Relaxed structures: Fm-3m PbS(100) on Fm-3m CaSe(100)

5 cells of PbS(100) on 5 of CaSe(100), with [03-1] along [01-3]; the film is strained by −0.4% and −0.4% in the plane and +0.3% along its normal. The learned potential PET-MAD placed the film on the substrate, for up to three pairs of terminations. DFT then relaxed up to 6 Å on each side of the interface, with the rest of the substrate held and the rest of the film rigid, and the same atoms of each slab alone.

The interface (35 Ca, 40 Pb, 40 S and 35 Se atoms), relaxed in r2SCAN+rVV10:
150
Lattice="4.1864 8.3727 0 -8.3727 4.1864 0 0 0 56" pbc="T T F"
Se -2.093 2.092 7.075
Se -6.279 6.279 7.075
Se -2.093 6.279 7.075
Se 2.094 6.279 7.075
Se -2.093 10.465 7.075
Ca -8.372 4.185 7.187
Ca -4.186 4.185 7.187
Ca 0.001 4.185 7.187
Ca -4.186 8.372 7.187
Ca 0.001 8.372 7.187
Ca -2.093 2.093 10.04
Ca -6.279 6.279 10.04
Ca -2.093 6.279 10.04
Ca 2.094 6.279 10.04
Ca -2.093 10.466 10.04
Se -4.188 4.186 10.082
Se -0.002 4.186 10.082
Se -4.188 8.372 10.082
Se -0.002 8.372 10.082
Se 4.185 8.372 10.082
Ca 0 0 13.019
Se -2.093 2.093 13.019
Ca -4.186 4.186 13.019
Ca 0 4.186 13.019
Se -6.279 6.279 13.019
Se -2.093 6.28 13.019
Se 2.093 6.279 13.019
Ca -4.186 8.373 13.019
Ca 0 8.373 13.019
Se -2.093 10.466 13.019
Se 0 0 15.98
Ca -2.093 2.093 15.98
Se -4.186 4.186 15.98
Se 0 4.186 15.98
Ca -6.279 6.279 15.98
Ca -2.093 6.28 15.98
Ca 2.093 6.279 15.98
Se -4.186 8.373 15.98
Se 0 8.373 15.98
Ca -2.093 10.466 15.98
Ca 0 0 18.94
Se -2.093 2.093 18.94
Ca -4.186 4.186 18.94
Ca 0 4.186 18.94
Se -6.279 6.279 18.94
Se -2.093 6.28 18.94
Se 2.093 6.279 18.94
Ca -4.186 8.373 18.94
Ca 0 8.373 18.94
Se -2.093 10.466 18.94
Ca -2.075 2.105 21.903
Se -4.2 4.181 21.887
Se 0.001 4.185 21.894
Ca -6.29 6.299 21.902
Ca -2.08 6.26 21.904
Ca 2.072 6.268 21.903
Se -4.174 8.378 21.886
Se -0.005 8.386 21.889
Ca -2.091 10.463 21.882
Se -4.18 12.546 21.884
Se -2.067 2.094 24.841
Ca -4.211 4.207 24.782
Se -6.277 6.304 24.845
Se -2.091 6.251 24.841
Se 2.065 6.281 24.845
Ca -4.165 8.352 24.776
Ca 0.025 8.397 24.789
Ca 4.169 8.351 24.767
Ca -0.001 4.18 24.936
Se -2.095 10.461 24.91
S 0.003 4.09 27.996
Pb -0.551 1.221 28.093
Pb -2.863 4.646 28.096
Pb 0.554 6.966 28.097
Pb -5.494 7.724 28.095
Pb -2.097 10.384 28.083
S -5.805 4.889 28.156
S -2.556 7.484 28.177
S 0.8 9.895 28.155
S -4.981 10.826 28.173
S -0.42 1.185 30.873
S -2.904 4.513 30.879
S 0.427 6.999 30.895
S -5.465 7.85 30.892
Pb 0.005 4.095 30.989
Pb -5.858 4.9 30.954
Pb -2.51 7.473 30.96
Pb 0.81 9.95 30.955
S -2.087 10.372 31.037
Pb -4.994 10.787 30.957
Pb -0.415 1.159 34.022
S 0.003 4.089 34.022
Pb -2.927 4.508 34.022
S -5.857 4.926 34.022
Pb 0.422 7.019 34.022
S -2.508 7.438 34.022
Pb -5.439 7.857 34.022
S 0.841 9.95 34.022
Pb -2.09 10.368 34.022
S -5.02 10.787 34.022
S -0.415 1.159 37.004
Pb 0.003 4.089 37.004
S -2.927 4.508 37.004
Pb -5.857 4.926 37.004
S 0.422 7.019 37.004
Pb -2.508 7.438 37.004
S -5.439 7.857 37.004
Pb 0.841 9.95 37.004
S -2.09 10.368 37.004
Pb -5.02 10.787 37.004
Pb -0.415 1.159 39.986
S 0.003 4.089 39.986
Pb -2.927 4.508 39.986
S -5.857 4.926 39.986
Pb 0.422 7.019 39.986
S -2.508 7.438 39.986
Pb -5.439 7.857 39.986
S 0.841 9.95 39.986
Pb -2.09 10.368 39.986
S -5.02 10.787 39.986
S -0.415 1.159 42.969
Pb 0.003 4.089 42.969
S -2.927 4.508 42.969
Pb -5.857 4.926 42.969
S 0.422 7.019 42.969
Pb -2.508 7.438 42.969
S -5.439 7.857 42.969
Pb 0.841 9.95 42.969
S -2.09 10.368 42.969
Pb -5.02 10.787 42.969
Pb -0.411 1.155 46.078
S 0.01 4.084 46.122
Pb -2.923 4.504 46.078
S -5.851 4.921 46.122
Pb 0.426 7.016 46.078
S -2.502 7.433 46.122
Pb -5.434 7.853 46.078
S 0.847 9.945 46.122
Pb -2.085 10.365 46.078
S -5.014 10.782 46.122
S -0.408 1.155 48.853
Pb 0.004 4.08 48.906
S -2.92 4.504 48.853
Pb -5.857 4.918 48.906
S 0.429 7.016 48.853
Pb -2.508 7.429 48.906
S -5.432 7.853 48.853
Pb 0.841 9.941 48.906
S -2.083 10.365 48.853
Pb -5.019 10.778 48.906

The strained slab of Fm-3m PbS(100) alone (40 Pb and 40 S atoms), relaxed in r2SCAN+rVV10:
80
Lattice="4.1864 8.3727 0 -8.3727 4.1864 0 0 0 34.56" pbc="T T F"
Pb -0.421 1.146 6.869
S 0.006 4.086 6.919
Pb -2.932 4.495 6.869
S -5.855 4.923 6.919
Pb 0.417 7.007 6.869
S -2.506 7.435 6.919
Pb -5.444 7.844 6.869
S 0.843 9.947 6.919
Pb -2.095 10.356 6.869
S -5.018 10.784 6.919
S -0.414 1.154 9.65
Pb 0.002 4.085 9.695
S -2.926 4.503 9.65
Pb -5.859 4.923 9.695
S 0.423 7.014 9.65
Pb -2.51 7.435 9.695
S -5.438 7.852 9.65
Pb 0.839 9.946 9.695
S -2.089 10.364 9.65
Pb -5.021 10.784 9.695
Pb -0.421 1.157 12.807
S -0.002 4.087 12.807
Pb -2.933 4.506 12.807
S -5.863 4.925 12.807
Pb 0.417 7.018 12.807
S -2.514 7.436 12.807
Pb -5.444 7.855 12.807
S 0.835 9.948 12.807
Pb -2.095 10.367 12.807
S -5.026 10.786 12.807
S -0.421 1.157 15.789
Pb -0.002 4.087 15.789
S -2.933 4.506 15.789
Pb -5.863 4.925 15.789
S 0.417 7.018 15.789
Pb -2.514 7.436 15.789
S -5.444 7.855 15.789
Pb 0.835 9.948 15.789
S -2.095 10.367 15.789
Pb -5.026 10.786 15.789
Pb -0.421 1.157 18.771
S -0.002 4.087 18.771
Pb -2.933 4.506 18.771
S -5.863 4.925 18.771
Pb 0.417 7.018 18.771
S -2.514 7.436 18.771
Pb -5.444 7.855 18.771
S 0.835 9.948 18.771
Pb -2.095 10.367 18.771
S -5.026 10.786 18.771
S -0.421 1.157 21.754
Pb -0.002 4.087 21.754
S -2.933 4.506 21.754
Pb -5.863 4.925 21.754
S 0.417 7.018 21.754
Pb -2.514 7.436 21.754
S -5.444 7.855 21.754
Pb 0.835 9.948 21.754
S -2.095 10.367 21.754
Pb -5.026 10.786 21.754
Pb -0.416 1.153 24.863
S 0.004 4.082 24.907
Pb -2.928 4.502 24.863
S -5.857 4.92 24.907
Pb 0.421 7.014 24.863
S -2.507 7.432 24.907
Pb -5.44 7.851 24.863
S 0.842 9.943 24.907
Pb -2.091 10.363 24.863
S -5.019 10.781 24.907
S -0.414 1.153 27.638
S -2.926 4.502 27.638
S 0.423 7.014 27.638
S -5.437 7.851 27.638
S -2.088 10.363 27.638
Pb -0.001 4.079 27.691
Pb -5.862 4.916 27.691
Pb -2.513 7.428 27.691
Pb 0.836 9.94 27.691
Pb -5.025 10.777 27.691
